Relaxed structures from a DFT study of these cases:
- an O vacancy near the interface of amorphous Al2O3 on amorphous InGaZn4O7
- an O vacancy with added N near the interface of amorphous Al2O3 on amorphous InGaZn4O7

They can include metastable forms and reference structures, such as a clean host or a free molecule. Learned potentials proposed many of the starting structures, and made any amorphous part.

A periodic cell (Al52Ga11In11NO154Zn44, charge +3), relaxed in r2SCAN:
273
Lattice="11 0 0 0 11 0 0 0 25.5228" pbc="T T T"
O 2.191 0.303 0.049
Al 3.625 1.341 0.056
Zn 3.582 4.348 0.075
Zn 0.556 1.315 0.179
O 5.532 3.893 0.179
Zn 2.365 6.856 0.219
O 8.565 7.754 0.195
Al 10.685 4.581 0.353
Zn 10.539 7.902 0.441
Zn 5.097 8.647 0.386
Ga 6.651 0.504 0.512
O 7.002 9.732 0.602
In 7.559 5.832 0.661
O 3.206 8.787 0.77
Zn 8.62 2.34 1.386
O 3.001 5.589 1.455
O 6.02 7.209 1.45
O 3.946 1.911 1.709
O 10.422 1.579 1.826
O 6.873 1.383 2.12
O 7.763 4.003 2.073
O 0.82 7.628 2.124
In 7.737 8.467 2.145
O 10.844 4.486 2.154
In 5.714 3.213 2.269
Zn 4.46 6.536 2.376
Zn 1.339 5.748 2.54
O 8.704 6.636 2.624
Zn 2.343 8.867 2.568
Zn 10.66 10.914 2.754
Ga 3.04 0.968 3.02
O 9.518 9.381 3.02
O 1.659 10.682 3.006
Zn 0.333 2.8 3.159
O 4.9 4.903 3.333
Zn 10.452 7.674 3.53
In 8.944 4.832 3.642
O 3.786 7.921 3.625
O 6.944 9.586 3.716
Zn 6.321 0.613 3.819
O 4.393 10.991 3.805
O 2.147 2.41 3.865
O 5.435 2.514 4.406
O 1.944 5.479 4.434
Zn 5.208 9.014 4.434
In 3.445 3.881 4.62
O 10.211 3.395 4.734
Ga 8.664 10.02 4.658
O 10.302 0.2 4.802
Zn 5.746 5.822 4.827
O 0.961 8.427 4.873
Zn 1.112 10.378 4.984
O 9.943 6.369 5.095
Zn 2.622 7.295 5.075
O 7.557 5.042 5.274
O 7.669 0.468 5.362
Zn 4.284 0.633 5.643
O 6.378 7.422 5.632
In 0.384 4.88 5.748
Zn 9.39 1.62 5.867
Ga 8.16 6.878 5.939
O 8.935 8.71 5.954
O 4.627 4.726 6.096
O 2.418 0.259 6.157
In 6.416 3.32 6.161
O 4.949 9.792 6.232
In 10.837 8.05 6.608
Zn 1.369 1.702 6.711
O 1.818 3.583 6.673
O 3.28 7.689 6.853
Zn 6.583 10.822 6.852
O 5.378 1.499 7.039
O 8.185 2.539 7.115
Zn 5.336 8.135 7.229
Zn 2.908 9.623 7.298
O 0.588 6.212 7.437
O 10.679 1.489 7.553
O 8.66 6.837 7.786
O 0.911 9.372 7.758
Zn 4.651 5.213 7.973
O 6.208 4.096 8.229
Zn 2.323 6.845 8.273
O 6.723 9.665 8.393
Zn 4.176 1.245 8.515
Zn 9.7 2.905 8.5
Ga 1.966 3.807 8.518
Zn 0.01 10.861 8.578
Zn 6.993 2.384 8.711
O 5.528 6.847 8.664
Zn 7.245 5.663 8.899
Zn 10.226 5.764 8.876
In 8.303 8.512 9.046
O 3.871 10.328 8.956
O 2.634 2.196 9.089
O 3.098 5.102 9.164
O 8.785 4.512 9.336
O 0.36 3.992 9.369
O 9.432 10.146 9.666
O 5.653 1.483 9.882
Zn 5.686 10.335 9.929
O 2.547 7.637 9.987
O 8.537 2.062 10.052
O 10.506 7.118 10.248
O 1.01 0.031 10.267
O 7.499 7.196 10.472
Zn 5.498 7.442 10.509
In 2.632 9.659 10.516
Ga 8.476 0.381 10.766
In 2.038 1.711 11.02
Ga 8.471 3.721 11.054
Ga 1.128 7.236 11.085
Zn 3.457 5.184 11.168
Ga 5.47 2.64 11.258
O 6.667 4.037 11.317
Zn 0.371 4.454 11.281
Zn 10.665 9.901 11.366
O 7.025 10.47 11.383
O 4.662 9.046 11.565
Zn 9.022 6.962 11.679
O 3.255 0.307 11.879
O 3.837 3.275 11.857
O 9.605 4.984 11.853
O 4.959 6.173 11.944
O 1.164 8.822 12.009
O 0.646 2.727 12.143
O 1.697 5.725 12.063
O 9.635 0.346 12.201
O 9.414 8.643 12.617
Zn 6.584 5.419 12.715
Al 4.412 10.375 12.701
O 8.521 2.702 12.86
Zn 7.814 9.641 13.004
N 5.944 1.805 13.06
Ga 10.185 1.868 13.065
Zn 4.776 7.591 13.25
O 5.491 0.708 13.433
O 8.054 6.261 13.645
Zn 0.009 8.547 13.692
Zn 9.702 5.274 13.805
Zn 4.328 3.487 13.852
O 2.981 7.415 13.909
Al 1.94 6.004 14.042
O 6.38 8.339 14.087
O 0.403 1.175 14.248
Ga 7.322 2.7 14.244
Zn 1.34 2.881 14.167
O 2.614 4.335 14.196
O 0.209 6.63 14.248
O 6.209 4.198 14.371
O 4.209 9.774 14.352
O 10.452 3.685 14.498
O 7.307 10.56 14.652
O 1.248 9.545 14.829
Al 7.666 7.405 14.972
Al 2.834 8.792 15.002
Al 5.813 9.777 15.305
Al 0.426 10.971 15.496
O 4.141 2.792 15.706
O 7.856 1.913 15.782
O 9.17 7.835 15.815
O 9.765 10.449 15.932
Al 8.178 0.195 16
Al 6.066 4.973 16.041
O 4.371 5.445 16.001
O 1.837 5.932 15.987
Al 2.948 4.251 16.134
Al 0.206 6.709 16.094
Al 10.715 3.775 16.226
O 6.793 6.537 16.195
O 1.419 3.188 16.27
O 5.295 0.104 16.543
O 3.212 8.287 16.622
O 10.145 5.425 16.68
O 6.485 8.95 16.73
O 7.469 4.222 16.928
O 0.945 0.495 17.002
Al 4.728 1.722 16.983
Al 9.806 8.994 16.973
O 0.388 8.187 17.093
O 9.805 2.842 17.326
Al 3.487 6.37 17.388
Al 1.583 1.948 17.577
Al 7.917 2.532 17.562
O 7.736 0.118 17.731
Al 8.627 5.364 17.652
Al 6.414 7.498 17.821
O 3.083 4.584 17.91
Al 1.968 8.588 17.905
O 3.262 1.519 17.958
O 6.034 2.455 18.026
Al 6.099 10.277 18.008
O 5.03 6.496 18.371
O 7.768 6.6 18.568
O 2.423 7.085 18.631
O 9.464 9.452 18.652
O 2.282 10.017 18.839
O 1.047 2.901 18.947
O 5.907 8.819 19.063
O 8.68 1.942 19.18
Al 10.153 3.052 19.191
O 9.165 4.579 19.176
O 5.14 0.19 19.33
Al 8.935 0.169 19.276
Al 3.368 0.344 19.28
Al 2.483 4.132 19.503
Al 5.684 3.076 19.656
O 6.426 4.665 20.018
O 3.907 3.064 20.12
O 1.115 5.255 20.069
Al 5.17 5.911 20.051
O 0.729 8.405 20.082
Al 9.991 8.507 20.052
O 10.673 0.272 20.239
Al 8.134 5.629 20.204
Al 2.016 6.909 20.342
Al 1.189 10.136 20.413
O 9.306 7.004 20.47
O 3.555 5.553 20.629
Al 5.015 8.628 20.584
O 7.749 10.761 20.56
O 2.444 0.42 20.79
Al 6.122 0.347 20.915
O 10.521 3.017 21
O 3.283 8.317 20.969
O 5.929 2.086 21.106
O 5.846 7.134 21.166
Al 0.551 4.366 21.456
O 9.54 9.189 21.646
Al 10.755 1.406 21.7
O 5.274 9.973 21.662
Al 4.304 2.619 21.853
O 8.344 5.561 22.049
O 2.159 3.776 22.079
O 1.809 6.62 22.143
Al 9.019 7.309 22.197
Al 8.401 10.46 22.235
O 0.947 10.064 22.34
O 9.233 1.102 22.525
Al 3.28 5.325 22.52
Al 2.361 0.311 22.58
Al 2.95 8.072 22.741
O 3.984 1.135 22.763
O 4.716 4.081 22.819
O 6.821 0.333 22.962
O 1.078 1.594 22.969
O 10.764 4.835 22.986
O 7.616 7.958 22.997
Al 5.965 7.22 23.082
O 4.197 6.84 23.155
O 10.414 7.501 23.298
O 7.55 3.378 23.404
Al 8.941 4.587 23.358
Al 10.614 9.317 23.381
Al 5.06 10.557 23.395
Al 7.9 1.657 23.541
O 3.245 9.85 23.499
Al 0.783 6.358 23.659
Al 1.654 3.252 23.792
O 8.954 9.943 23.906
Al 6.041 4.221 24.004
O 2.3 5.107 24.127
O 5.753 8.873 24.106
O 6.526 5.889 24.217
O 1.908 7.878 24.209
Al 7.699 8.882 24.569
O 3.038 2.72 24.754
Al 2.117 9.562 25.027
O 5.051 0.408 25.099
O 0.405 3.16 25.121
O 9.068 4.729 25.146
O 0.293 9.562 25.095
O 8.018 1.471 25.271
O 0.358 6.147 25.446

A periodic cell (Al52Ga11In11NO154Zn44, charge -1), relaxed in r2SCAN:
273
Lattice="11 0 0 0 11 0 0 0 25.5228" pbc="T T T"
Al 3.619 1.358 0.046
Zn 3.572 4.412 0.051
Zn 0.547 1.325 0.213
O 5.527 3.91 0.173
O 8.548 7.746 0.166
Al 10.68 4.58 0.357
Zn 2.227 6.984 0.391
Zn 10.502 7.904 0.444
Zn 5.074 8.633 0.377
Ga 6.643 0.503 0.516
O 7.002 9.733 0.578
In 7.547 5.808 0.667
O 3.197 8.847 0.79
Zn 8.606 2.308 1.438
O 2.976 5.607 1.44
O 5.989 7.195 1.426
O 3.941 1.879 1.703
O 10.406 1.552 1.829
O 6.863 1.367 2.123
O 7.74 3.983 2.068
O 10.837 4.473 2.143
O 0.851 7.604 2.079
In 7.723 8.444 2.118
In 5.678 3.197 2.287
Zn 4.442 6.521 2.394
Zn 1.336 5.703 2.584
O 8.67 6.591 2.555
Zn 2.336 8.905 2.633
Zn 10.705 10.883 2.8
O 9.512 9.356 2.935
Ga 3.02 0.952 3.042
O 1.649 10.687 2.975
Zn 0.307 2.773 3.165
O 4.834 4.876 3.332
Zn 10.449 7.672 3.523
O 3.761 7.909 3.616
O 6.917 9.577 3.642
In 8.908 4.817 3.651
Zn 6.28 0.623 3.847
O 2.136 2.437 3.788
O 4.38 10.979 3.792
O 5.477 2.512 4.373
O 1.922 5.466 4.441
Zn 5.231 8.951 4.444
Ga 8.61 10.01 4.59
O 10.16 3.351 4.695
In 3.384 3.842 4.691
O 10.238 0.155 4.772
O 0.87 8.346 4.828
Zn 5.692 5.748 4.85
O 9.922 6.281 5.03
Zn 2.564 7.307 5.071
O 7.636 0.435 5.345
O 7.524 5.019 5.278
Zn 0.933 10.278 5.279
O 6.302 7.388 5.571
Zn 4.26 0.538 5.669
In 0.344 4.815 5.741
O 8.882 8.616 5.763
Zn 9.392 1.585 5.89
Ga 8.071 6.854 5.927
O 2.41 0.235 6.109
O 4.627 4.646 6.108
In 6.424 3.229 6.19
O 5.007 9.77 6.189
O 1.828 3.592 6.604
In 10.692 7.914 6.608
O 3.234 7.743 6.814
Zn 6.593 10.82 6.897
O 5.353 1.469 6.999
Zn 1.515 1.654 6.956
O 8.168 2.461 7.147
Zn 5.329 8.174 7.263
O 0.742 9.518 7.341
O 0.539 6.145 7.423
Zn 2.827 9.625 7.381
O 10.687 1.511 7.509
O 8.713 6.891 7.73
Zn 4.672 5.113 7.998
O 6.243 4.04 8.213
Zn 2.337 6.774 8.185
O 6.669 9.587 8.372
Zn 9.697 2.857 8.529
Ga 1.99 3.815 8.487
O 5.566 6.762 8.543
Zn 0.015 10.857 8.523
Zn 4.255 1.211 8.585
O 2.519 2.062 8.74
Zn 6.987 2.369 8.836
Zn 7.278 5.589 8.909
Zn 10.22 5.708 8.94
O 3.805 10.323 8.922
O 3.08 5.136 9.076
In 8.228 8.501 9.169
O 0.403 3.961 9.388
O 8.797 4.442 9.372
O 9.496 10.1 9.543
O 2.308 7.732 9.796
O 5.714 1.341 9.913
O 8.59 2.003 10.063
Zn 5.659 10.238 10.075
O 1.084 10.94 10.136
O 10.413 7.128 10.238
O 7.484 7.016 10.411
Zn 5.459 7.248 10.412
Ga 8.546 0.304 10.721
In 2.786 9.582 10.668
In 2.113 1.655 10.849
Ga 1.076 7.198 11.019
O 3.659 3.111 11.156
Ga 8.433 3.649 11.151
O 4.726 8.847 11.227
Zn 10.741 9.796 11.215
O 7.285 10.107 11.185
O 6.61 3.891 11.335
Zn 0.414 4.369 11.334
Zn 3.49 4.998 11.29
Ga 5.404 2.386 11.483
Zn 8.931 6.949 11.714
O 9.643 4.938 11.864
O 3.073 0.192 11.958
O 1.7 5.736 12.03
O 4.906 6.126 11.973
O 1.153 8.742 12.005
O 9.786 0.236 12.083
O 0.761 2.644 12.157
O 9.409 8.61 12.644
O 8.607 2.556 12.801
Zn 6.439 5.261 12.781
Ga 10.274 1.756 12.911
N 5.505 1.434 13.04
Zn 4.737 7.883 12.991
Zn 7.758 9.624 13.014
Al 3.982 0.473 13.417
O 7.985 6.306 13.551
Zn 9.746 5.505 13.746
Zn 0.02 8.608 13.675
O 2.989 7.545 13.853
Al 2.051 6.059 13.984
Zn 1.773 2.643 14.071
O 6.336 8.335 14.089
O 2.697 4.411 14.192
Zn 4.936 2.667 14.328
O 0.271 6.644 14.288
O 4.229 9.917 14.331
O 0.125 1.447 14.46
Ga 8.072 3.103 14.494
O 6.534 4.154 14.457
O 3.126 1.45 14.579
O 7.313 10.554 14.665
O 9.769 3.891 14.751
O 1.233 9.681 14.782
Al 7.59 7.361 14.947
Al 2.85 8.934 14.929
Al 5.804 9.788 15.226
Al 0.416 0.096 15.51
O 9.063 7.888 15.82
O 7.924 1.915 15.901
Al 8.171 0.202 15.999
Al 3.036 4.427 16.036
O 4.42 5.692 15.97
O 1.944 6.066 16.014
O 9.783 10.488 15.978
O 4.683 3.252 16.142
Al 5.996 4.841 16.078
Al 0.308 6.729 16.125
O 1.438 3.334 16.207
Al 10.714 3.842 16.215
O 6.902 6.418 16.259
O 5.365 0.188 16.553
O 3.191 8.44 16.579
O 6.301 8.896 16.703
O 10.235 5.512 16.8
Al 9.783 9.008 16.945
O 0.966 0.579 17.03
O 7.474 4.191 17.049
Al 4.875 1.786 17.127
O 0.386 8.242 17.065
Al 3.5 6.482 17.344
O 9.898 2.898 17.37
Al 1.642 2.06 17.477
Al 8.002 2.555 17.626
Al 8.612 5.417 17.627
Al 6.43 7.471 17.797
Al 1.97 8.678 17.837
O 7.75 10.982 17.751
O 3.306 1.59 17.938
O 3.108 4.689 17.871
Al 6.078 10.237 17.96
O 6.19 2.358 18.239
O 5.027 6.55 18.408
O 7.776 6.619 18.631
O 2.442 7.194 18.616
O 9.517 9.424 18.672
O 1.134 2.943 18.928
O 2.232 10.061 18.852
O 5.987 8.83 19.095
Al 8.939 0.12 19.25
Al 3.32 0.392 19.248
O 8.795 1.889 19.169
Al 10.224 3.074 19.166
O 9.173 4.575 19.186
O 5.081 0.147 19.312
Al 2.521 4.177 19.43
Al 5.741 3.11 19.75
O 3.942 3.115 20.112
O 6.45 4.701 20.091
O 1.162 5.284 20.065
Al 5.195 5.95 20.061
Al 10.026 8.498 20.071
Al 8.173 5.636 20.204
O 0.753 8.41 20.162
O 10.691 0.247 20.282
Al 2.05 6.955 20.328
Al 1.199 10.149 20.431
O 9.367 6.988 20.498
O 3.581 5.594 20.636
Al 5.044 8.656 20.578
O 7.752 10.792 20.575
Al 6.099 0.346 20.834
O 2.458 0.438 20.809
O 10.576 3.02 20.977
O 3.316 8.344 20.987
O 5.894 2.062 21.166
O 5.857 7.166 21.192
Al 0.609 4.365 21.435
Al 10.757 1.413 21.693
O 9.535 9.191 21.656
O 5.296 10.005 21.665
Al 4.232 2.64 21.86
O 2.215 3.75 22.07
O 8.363 5.569 22.066
O 1.837 6.635 22.143
Al 9.038 7.313 22.21
Al 8.401 10.478 22.242
O 0.96 10.073 22.379
O 9.236 1.125 22.536
Al 3.297 5.34 22.513
Al 2.357 0.323 22.603
O 3.96 1.158 22.8
O 4.722 4.09 22.819
Al 2.975 8.073 22.757
O 6.846 0.313 23.035
O 1.072 1.615 22.964
O 10.799 4.814 22.968
O 7.629 7.965 22.999
Al 5.976 7.226 23.083
O 4.214 6.833 23.167
O 10.442 7.498 23.298
O 7.56 3.379 23.401
Al 8.968 4.58 23.352
Al 10.623 9.315 23.389
Al 5.076 10.576 23.395
O 3.265 9.845 23.497
Al 7.903 1.659 23.564
Al 0.827 6.358 23.669
Al 1.651 3.267 23.795
O 8.974 9.947 23.911
Al 6.046 4.224 24
O 2.282 5.1 24.098
O 5.75 8.868 24.1
O 6.537 5.889 24.209
O 1.939 7.868 24.232
Al 7.696 8.896 24.561
O 3.036 2.755 24.77
Al 2.121 9.575 25.018
O 5.045 0.415 25.099
O 0.4 3.162 25.122
O 9.072 4.729 25.134
O 0.299 9.542 25.103
O 8.019 1.483 25.29
O 0.337 6.145 25.433
O 2.175 0.332 25.487

A periodic cell (Al52Ga11In11NO154Zn44, charge -1), relaxed in r2SCAN:
273
Lattice="11 0 0 0 11 0 0 0 25.5228" pbc="T T T"
Al 3.612 1.354 0.049
Zn 3.553 4.398 0.052
Zn 0.547 1.329 0.221
O 5.506 3.891 0.177
O 8.553 7.752 0.173
Al 10.676 4.577 0.354
Zn 2.231 6.977 0.389
Zn 5.074 8.632 0.377
Ga 6.637 0.502 0.518
Zn 10.506 7.904 0.455
O 6.999 9.732 0.577
In 7.553 5.813 0.674
O 3.195 8.845 0.793
Zn 8.605 2.302 1.443
O 2.974 5.604 1.445
O 5.989 7.198 1.429
O 3.938 1.873 1.707
O 10.41 1.555 1.841
O 6.857 1.365 2.125
O 7.745 3.98 2.073
O 10.84 4.472 2.143
O 0.852 7.605 2.098
In 7.73 8.45 2.121
In 5.681 3.198 2.287
Zn 4.443 6.523 2.396
Zn 1.335 5.704 2.593
O 8.661 6.591 2.56
Zn 2.346 8.905 2.639
Zn 10.719 10.89 2.813
O 9.522 9.365 2.942
O 1.659 10.686 2.997
Ga 3.027 0.955 3.057
Zn 0.313 2.777 3.176
O 4.845 4.88 3.332
Zn 10.465 7.691 3.553
O 3.771 7.912 3.629
O 6.925 9.587 3.641
In 8.921 4.82 3.655
O 2.143 2.44 3.801
O 4.381 10.988 3.823
Zn 6.281 0.63 3.858
O 5.482 2.52 4.383
O 1.932 5.471 4.452
Zn 5.248 8.951 4.454
Ga 8.617 10.023 4.59
O 10.177 3.361 4.711
In 3.398 3.846 4.692
O 10.253 0.166 4.789
Zn 5.713 5.751 4.846
O 0.887 8.364 4.865
O 9.938 6.288 5.033
Zn 2.578 7.313 5.091
O 7.646 0.444 5.349
O 7.542 5.024 5.287
Zn 0.945 10.296 5.307
O 6.32 7.39 5.573
Zn 4.27 0.526 5.705
O 8.902 8.626 5.75
In 0.361 4.822 5.758
Zn 9.41 1.583 5.917
Ga 8.093 6.868 5.922
O 4.632 4.663 6.106
O 2.419 0.238 6.162
In 6.435 3.234 6.194
O 5.055 9.773 6.203
O 1.838 3.59 6.638
In 10.7 7.927 6.634
O 3.248 7.751 6.838
Zn 6.626 10.831 6.921
O 5.365 1.473 7.029
Zn 1.527 1.657 7.017
O 8.175 2.455 7.156
Zn 5.353 8.186 7.272
O 0.568 6.159 7.434
O 0.736 9.53 7.402
Zn 2.813 9.617 7.419
O 10.699 1.504 7.564
O 8.754 6.932 7.726
Zn 4.682 5.134 7.989
O 6.248 4.056 8.204
Zn 2.342 6.797 8.222
O 6.729 9.614 8.412
Zn 9.701 2.873 8.542
Ga 1.989 3.832 8.516
O 5.598 6.772 8.541
Zn 4.246 1.21 8.603
Zn 0.041 10.864 8.615
O 2.533 2.092 8.825
Zn 6.981 2.386 8.837
Zn 7.294 5.623 8.89
O 3.832 10.317 8.928
Zn 10.25 5.721 8.968
O 3.105 5.144 9.1
In 8.314 8.527 9.187
O 8.797 4.474 9.331
O 0.406 4.002 9.405
O 9.513 10.156 9.646
O 2.339 7.748 9.838
O 5.694 1.39 9.947
O 8.568 2.053 10.076
Zn 5.677 10.25 10.083
O 10.431 7.167 10.24
O 1.136 10.963 10.229
O 7.524 7.064 10.425
Zn 5.511 7.277 10.408
In 2.831 9.613 10.703
Ga 8.551 0.37 10.789
In 2.127 1.688 10.948
Ga 8.417 3.693 11.129
Ga 1.075 7.258 11.053
Zn 3.479 5.085 11.232
O 4.758 8.848 11.243
O 3.66 3.171 11.312
O 6.594 3.936 11.296
O 7.224 10.262 11.281
Zn 0.417 4.388 11.376
Zn 10.765 9.964 11.388
Ga 5.399 2.457 11.461
Zn 8.977 6.954 11.744
O 9.622 4.962 11.814
O 3.388 0.292 11.861
O 4.931 6.145 11.945
O 1.706 5.763 12.037
O 1.19 8.809 12.036
O 0.699 2.642 12.14
O 9.744 0.404 12.173
O 9.422 8.665 12.623
Zn 6.451 5.283 12.785
O 8.485 2.711 12.898
Zn 4.736 7.854 12.986
Zn 7.759 9.593 13.016
Ga 10.164 1.96 13.094
N 5.542 1.712 13.205
Al 4.062 0.543 13.459
O 8.028 6.269 13.579
Zn 0.023 8.591 13.69
Zn 9.655 5.273 13.778
O 3.009 7.522 13.871
Al 2.02 6.048 14.007
Ga 7.067 2.423 14.093
Zn 1.542 2.712 14.134
Zn 4.328 3.118 14.085
O 6.344 8.313 14.099
O 2.796 4.413 14.206
O 0.239 6.689 14.218
O 4.227 9.957 14.338
O 3.035 1.554 14.399
O 10.631 3.814 14.39
O 6.305 4.166 14.386
O 0.11 1.289 14.453
O 7.26 10.588 14.626
O 1.245 9.636 14.831
Al 2.861 8.913 14.936
Al 7.592 7.321 14.956
Al 5.795 9.761 15.238
Al 0.392 0.024 15.549
O 7.814 1.896 15.764
O 9.055 7.858 15.825
Al 8.159 0.194 15.973
Al 5.936 4.8 16.042
O 4.383 5.712 16.025
O 1.837 5.989 15.966
Al 0.208 6.714 16.036
O 9.746 10.439 15.985
O 4.598 3.247 16.134
Al 10.789 3.81 16.114
Al 3.005 4.435 16.123
O 1.515 3.279 16.268
O 6.888 6.385 16.259
O 5.332 0.163 16.543
O 10.11 5.448 16.602
O 3.182 8.402 16.588
O 6.314 8.887 16.703
O 7.391 4.165 17.025
Al 9.751 8.972 16.966
O 0.931 0.539 17.066
Al 4.843 1.783 17.081
O 0.345 8.185 17.069
O 9.869 2.893 17.236
Al 3.524 6.498 17.408
Al 1.635 2.009 17.513
Al 7.972 2.543 17.503
Al 8.539 5.4 17.534
O 7.739 10.987 17.72
Al 6.432 7.466 17.807
Al 1.93 8.651 17.826
O 3.3 1.545 17.942
O 3.089 4.731 17.927
Al 6.075 10.24 17.96
O 6.165 2.318 18.199
O 5.029 6.576 18.454
O 7.787 6.615 18.601
O 2.426 7.197 18.632
O 9.493 9.422 18.675
O 2.217 10.031 18.845
O 1.106 2.937 18.926
O 8.797 1.895 19.071
Al 10.203 3.08 19.086
O 9.179 4.584 19.096
O 6.015 8.831 19.098
Al 8.935 0.132 19.224
Al 3.322 0.346 19.243
O 5.079 0.119 19.319
Al 2.507 4.179 19.47
Al 5.74 3.092 19.705
O 3.942 3.107 20.107
O 6.454 4.683 20.062
O 1.141 5.293 20.071
Al 5.196 5.928 20.087
Al 10.009 8.495 20.071
Al 8.192 5.62 20.157
O 0.736 8.407 20.166
O 10.678 0.249 20.272
Al 2.032 6.958 20.339
Al 1.183 10.143 20.426
O 9.364 6.977 20.487
O 3.574 5.582 20.648
Al 5.052 8.642 20.573
O 7.761 10.816 20.561
Al 6.1 0.337 20.832
O 2.452 0.418 20.796
O 10.527 3.031 20.937
O 3.32 8.336 20.988
O 5.906 2.058 21.138
O 5.858 7.154 21.203
Al 0.565 4.362 21.422
Al 10.739 1.433 21.666
O 9.515 9.184 21.65
O 5.309 9.988 21.666
Al 4.266 2.626 21.843
O 8.359 5.546 22.037
O 2.179 3.764 22.054
O 1.832 6.641 22.149
Al 9.028 7.294 22.201
Al 8.405 10.489 22.231
O 0.953 10.064 22.375
O 9.234 1.133 22.533
Al 3.281 5.331 22.513
Al 2.349 0.319 22.588
O 3.962 1.148 22.777
O 4.713 4.077 22.819
Al 2.976 8.068 22.758
O 1.063 1.617 22.935
O 6.843 0.317 23.024
O 10.78 4.81 22.968
O 7.631 7.935 23.016
Al 5.972 7.214 23.091
O 4.209 6.821 23.174
Al 8.948 4.578 23.349
O 10.434 7.491 23.288
O 7.546 3.373 23.409
Al 10.615 9.307 23.384
Al 5.073 10.57 23.39
O 3.261 9.845 23.496
Al 7.902 1.656 23.568
Al 0.818 6.355 23.669
Al 1.639 3.261 23.778
O 8.966 9.947 23.901
Al 6.032 4.213 24.009
O 2.271 5.09 24.098
O 5.749 8.864 24.099
O 6.532 5.875 24.218
O 1.938 7.864 24.237
Al 7.697 8.892 24.559
O 3.02 2.742 24.761
Al 2.116 9.571 25.017
O 5.041 0.415 25.093
O 0.391 3.157 25.115
O 9.067 4.73 25.133
O 0.293 9.535 25.1
O 8.019 1.476 25.294
O 0.335 6.146 25.437
O 2.168 0.327 25.494
